Relaxed structures: CdCl2 on ZrNBr

In the stack, the two sheets are strained by up to about 3% to share a cell.

The stack (Br26Cd12Cl24N26Zr26), relaxed in r2SCAN+rVV10:
114
Lattice="13.2001 0 0 6.6 11.4316 0 0 0 26.8675" pbc="T T F"
Br 2.03 0.586 7.008
Br 11.677 1.465 7.008
Br 8.123 2.345 7.009
Br 4.569 3.225 7.009
Br 14.217 4.102 7.009
Br 10.662 4.983 7.009
Br 7.108 5.862 7.009
Br 16.754 6.742 7.009
Br 13.2 7.621 7.009
Br 9.645 8.5 7.009
Br 6.093 9.38 7.008
Br 15.739 10.261 7.009
Br 12.185 11.139 7.009
Zr 0 0 8.984
Zr 9.646 0.879 8.984
Zr 6.092 1.759 8.983
Zr 2.539 2.638 8.984
Zr 12.185 3.518 8.984
Zr 8.631 4.396 8.983
Zr 5.078 5.276 8.983
Zr 14.723 6.155 8.983
Zr 11.169 7.036 8.983
Zr 7.616 7.914 8.984
Zr 17.261 8.794 8.984
Zr 13.709 9.672 8.983
Zr 10.154 10.552 8.984
N 7.615 0.293 9.417
N 4.061 1.173 9.417
N 13.707 2.052 9.417
N 10.154 2.931 9.417
N 6.6 3.811 9.417
N 3.046 4.69 9.418
N 12.692 5.57 9.417
N 9.139 6.448 9.418
N 5.585 7.328 9.417
N 15.231 8.206 9.417
N 11.678 9.087 9.417
N 8.124 9.966 9.417
N 17.769 10.845 9.417
N 0 0 11.141
N 9.647 0.879 11.14
N 6.092 1.759 11.139
N 2.537 2.638 11.141
N 12.185 3.519 11.141
N 8.631 4.397 11.139
N 5.077 5.276 11.14
N 14.722 6.156 11.141
N 11.17 7.036 11.14
N 7.616 7.915 11.141
N 17.262 8.793 11.141
N 13.709 9.671 11.14
N 10.154 10.552 11.141
Zr 7.614 0.293 11.573
Zr 4.061 1.174 11.574
Zr 13.707 2.053 11.575
Zr 10.153 2.931 11.574
Zr 6.601 3.81 11.571
Zr 3.046 4.691 11.574
Zr 12.692 5.57 11.575
Zr 9.14 6.448 11.574
Zr 5.586 7.327 11.575
Zr 15.231 8.207 11.574
Zr 11.678 9.087 11.574
Zr 8.124 9.967 11.576
Zr 17.769 10.844 11.575
Br 8.125 2.348 13.531
Br 4.568 3.217 13.539
Br 10.658 4.988 13.547
Br 7.101 5.862 13.542
Br 15.745 10.263 13.548
Br 12.191 11.136 13.543
Br 2.032 0.582 13.554
Br 11.679 1.471 13.55
Br 14.216 4.101 13.554
Br 16.752 6.739 13.553
Br 13.202 7.622 13.557
Br 9.643 8.501 13.554
Br 6.091 9.381 13.556
Cl 8.011 9.698 16.95
Cl 4.703 0.174 16.962
Cl 11.307 0.165 16.955
Cl 1.408 2.077 16.952
Cl 8.008 2.071 16.973
Cl 4.712 3.988 16.966
Cl 11.313 3.975 16.957
Cl 8.017 5.886 16.964
Cl 14.61 5.888 16.951
Cl 4.713 7.792 16.953
Cl 11.31 7.789 16.951
Cl 14.605 9.695 16.956
Cd 0.308 0.17 18.413
Cd 6.908 0.169 18.416
Cd 3.609 2.075 18.417
Cd 10.212 2.075 18.417
Cd 6.91 3.981 18.419
Cd 13.511 3.98 18.415
Cd 3.607 5.887 18.414
Cd 10.209 5.886 18.414
Cd 6.91 7.792 18.415
Cd 13.51 7.79 18.414
Cd 10.21 9.695 18.415
Cd 16.811 9.696 18.415
Cl 2.508 0.171 19.876
Cl 9.109 0.17 19.876
Cl 5.811 2.075 19.875
Cl 12.412 2.074 19.874
Cl 2.511 3.98 19.874
Cl 9.111 3.98 19.875
Cl 5.809 5.888 19.876
Cl 12.409 5.887 19.875
Cl 9.112 7.791 19.874
Cl 15.712 7.791 19.874
Cl 5.811 9.696 19.875
Cl 12.411 9.696 19.874
